Relaxed surfaces of AsIZnBe (Pna21)

Miller indices refer to the conventional cell with roughly a = 7.0 Å, b = 8.0 Å, c = 6.6 Å. A slab's termination, or an adsorbate's site, needn't be the most stable one. Unless it was free, the lattice is the bulk crystal's, which may come from another functional.

A (010) slab (8 As, 8 Be, 8 I and 8 Zn atoms), relaxed in r2SCAN+rVV10:
32
Lattice="6.7266 0 0 0 6.9021 0 0 0 28.8847" pbc="T T F"
As 6.685 4.161 6.711
I 3.663 6.519 7.302
Be 5.953 5.893 7.716
Zn 1.786 3.708 8.06
Zn 5.289 3.249 8.343
I 0.238 0.54 9.222
Be 2.958 0.584 9.493
As 3.34 2.754 9.54
Be 2.868 4.087 11.235
As 3.433 6.201 11.196
I 0.262 3.99 11.451
Zn 5.666 6.572 11.857
Zn 2.307 0.374 12.97
I 3.638 2.977 13.374
As 0.073 0.775 13.601
Be 6.292 2.907 13.609
As 0.073 4.226 15.283
Be 6.292 6.358 15.276
I 3.638 6.428 15.51
Zn 2.307 3.825 15.914
Zn 5.666 3.121 17.028
I 0.262 0.539 17.434
Be 2.868 0.636 17.649
As 3.433 2.75 17.689
As 3.34 6.205 19.344
Be 2.958 4.035 19.392
I 0.238 3.991 19.662
Zn 5.289 6.7 20.542
Zn 1.786 0.257 20.825
Be 5.953 2.442 21.169
I 3.663 3.068 21.583
As 6.685 0.71 22.174

A (100) slab (8 As, 8 Be, 8 I and 8 Zn atoms), relaxed in r2SCAN+rVV10:
32
Lattice="6.7266 0 0 0 8.124 0 0 0 26.1028" pbc="T T F"
As 3.278 1.279 6.771
I 3.646 5.016 7.293
Zn 5.173 0.427 7.763
Be 5.883 5.173 7.992
Zn 2.143 7.779 7.988
I 0.216 3.107 8.272
Be 3.079 2.726 8.388
As 0.003 7.023 8.635
As 3.407 2.831 10.561
Be 6.223 6.972 10.785
I 3.604 7.154 10.829
Zn 5.622 3.472 11.04
Zn 2.274 4.634 11.584
I 0.252 0.98 11.877
Be 2.909 1.182 11.919
As 0.05 5.268 12.047
As 3.414 1.206 14.056
I 3.615 5.042 14.225
Be 6.272 5.244 14.183
Zn 5.637 0.572 14.519
Zn 2.258 7.534 15.062
Be 2.86 2.91 15.318
I 0.241 3.092 15.274
As 0.044 6.893 15.542
As 3.367 2.961 17.468
Be 6.442 6.788 17.715
I 3.58 7.169 17.83
Be 2.519 1.111 18.111
Zn 5.506 3.717 18.115
Zn 1.81 4.489 18.34
I 0.283 0.954 18.81
As 6.641 5.341 19.332

A (110) slab (8 As, 8 Be, 8 I and 8 Zn atoms), relaxed in r2SCAN+rVV10 with the first 12 atoms held:
32
Lattice="6.7266 0 0 0 10.6602 0 0 0 24.577" pbc="T T F"
As 6.716 4.999 10.566
Zn 2.226 4.262 10.658
Zn 5.589 2.954 10.909
As 3.352 2.217 11.001
Zn 2.226 8.709 11.409
As 6.716 8.498 12.121
Be 6.177 6.378 12.177
I 3.555 6.244 12.4
Be 2.814 1.819 13.084
I 0.192 1.577 13.181
I 3.555 10.107 13.646
Be 6.177 9.865 13.743
I 3.289 1.836 7.152
I 0.341 7.737 7.685
I 3.679 5.687 8.162
Be 2.618 7.79 8.528
Be 5.948 6.036 8.889
I 0.107 1.003 9.189
Be 2.694 0.973 9.241
As 3.384 9.49 9.476
Zn 5.615 9.506 10.28
I 0.168 5.49 14.449
As 3.303 3.209 14.721
Be 2.816 5.374 14.717
Zn 5.263 2.884 15.946
As 6.646 9.409 15.852
Zn 1.809 8.046 16.108
Zn 4.986 7.773 16.162
Zn 1.661 2.718 16.302
As 3.26 6.351 16.661
Be 6.604 0.546 16.952
As 6.633 2.44 17.816

A (110) slab (8 As, 8 Be, 8 I and 8 Zn atoms), relaxed in r2SCAN+rVV10:
32
Lattice="6.7266 0 0 0 10.6602 0 0 0 24.3353" pbc="T T F"
I 3.632 0.726 6.78
As 3.344 4.903 7.775
I 0.341 7.246 7.811
Be 5.503 0.61 7.941
Be 2.678 6.839 8.492
Zn 5.175 4.744 9.183
Zn 2.424 10.404 9.333
As 0.149 0.429 9.458
Zn 1.949 4.298 9.533
Zn 5.853 8.87 9.661
As 3.52 8.381 9.781
As 6.726 4.001 10.798
Be 6.201 1.879 11.001
I 3.6 1.75 11.082
I 0.323 7.755 11.943
Be 2.967 8.008 11.876
I 3.686 5.651 12.392
Be 6.33 5.399 12.459
Be 2.838 0.868 13.334
I 0.237 0.997 13.254
As 3.363 9.406 13.537
As 0.157 5.026 14.554
Zn 2.49 4.537 14.675
Zn 5.313 9.108 14.802
As 3.512 2.317 14.878
Zn 5.787 3.002 15.003
Zn 1.812 8.662 15.152
Be 6.041 6.567 15.843
Be 2.14 2.136 16.395
I 3.704 6.16 16.524
As 6.707 8.504 16.56
I 0.269 2.021 17.556

A (010) slab (12 As, 12 Be, 12 I and 12 Zn atoms), relaxed in r2SCAN+rVV10 with the first 20 atoms held:
48
Lattice="6.7266 0 0 0 6.9021 0 0 0 37.0087" pbc="T T F"
As 6.716 0.735 13.612
Be 6.177 2.856 13.621
As 6.716 4.186 15.272
Be 6.177 6.307 15.264
I 3.555 6.39 15.511
Zn 2.226 3.779 15.894
Zn 5.589 3.123 17.053
I 0.192 0.513 17.436
Be 2.814 0.595 17.683
As 3.352 2.716 17.674
Be 2.814 4.046 19.326
As 3.352 6.167 19.335
I 0.192 3.964 19.573
Zn 5.589 6.574 19.956
Zn 2.226 0.328 21.115
I 3.555 2.939 21.498
As 6.716 0.735 21.736
Be 6.177 2.856 21.745
As 6.716 4.186 23.397
Be 6.177 6.307 23.388
As 6.6 4.125 6.718
I 3.572 6.473 7.312
Be 5.865 5.854 7.727
Zn 1.708 3.678 8.06
Zn 5.215 3.208 8.358
I 0.147 0.505 9.234
Be 2.871 0.547 9.5
As 3.256 2.716 9.541
Be 2.777 4.05 11.232
As 3.347 6.163 11.204
I 0.174 3.948 11.453
Zn 5.583 6.525 11.866
Zn 2.222 0.331 12.981
I 3.55 2.934 13.373
I 3.55 6.385 23.636
Zn 2.222 3.782 24.028
Zn 5.583 3.074 25.143
I 0.174 0.497 25.556
Be 2.777 0.599 25.776
As 3.347 2.712 25.805
Be 2.871 3.998 27.509
As 3.256 6.167 27.468
I 0.147 3.956 27.775
Zn 5.215 6.659 28.651
Zn 1.708 0.227 28.949
Be 5.865 2.403 29.282
I 3.572 3.022 29.696
As 6.6 0.674 30.291

A (100) slab (12 As, 12 Be, 12 I and 12 Zn atoms), relaxed in r2SCAN+rVV10 with the first 18 atoms held:
48
Lattice="6.7266 0 0 0 8.124 0 0 0 33.0049" pbc="T T F"
As 6.716 5.263 12.061
As 3.352 1.201 14.042
Be 6.177 5.271 14.182
I 3.555 5.024 14.264
Zn 5.589 0.579 14.449
Zn 2.226 7.545 15.105
I 0.192 3.1 15.289
Be 2.814 2.853 15.372
As 6.716 6.923 15.512
As 3.352 2.861 17.493
Be 6.177 6.915 17.633
I 3.555 7.162 17.715
Zn 5.589 3.483 17.9
Zn 2.226 4.641 18.556
I 0.192 0.962 18.741
Be 2.814 1.209 18.823
As 6.716 5.263 18.963
As 3.352 1.201 20.944
As 3.217 1.277 6.782
I 3.581 5.02 7.289
Zn 5.113 0.425 7.771
Be 5.816 5.174 7.992
Zn 2.086 7.779 8.006
I 0.153 3.11 8.264
Be 3.013 2.736 8.388
As 6.669 7.018 8.64
As 3.34 2.841 10.56
Be 6.159 6.96 10.789
I 3.541 7.15 10.838
Zn 5.554 3.478 11.042
Zn 2.219 4.638 11.611
I 0.191 0.987 11.861
Be 2.842 1.191 11.915
I 3.554 5.049 21.144
Be 6.205 5.253 21.09
Zn 5.582 0.576 21.394
Zn 2.191 7.54 21.963
Be 2.796 2.898 22.216
I 0.178 3.088 22.167
As 6.704 6.903 22.445
As 3.306 2.956 24.365
Be 6.376 6.798 24.617
I 3.516 7.172 24.741
Be 2.453 1.112 25.013
Zn 5.449 3.717 24.998
Zn 1.75 4.487 25.234
I 0.218 0.958 25.716
As 6.58 5.339 26.223
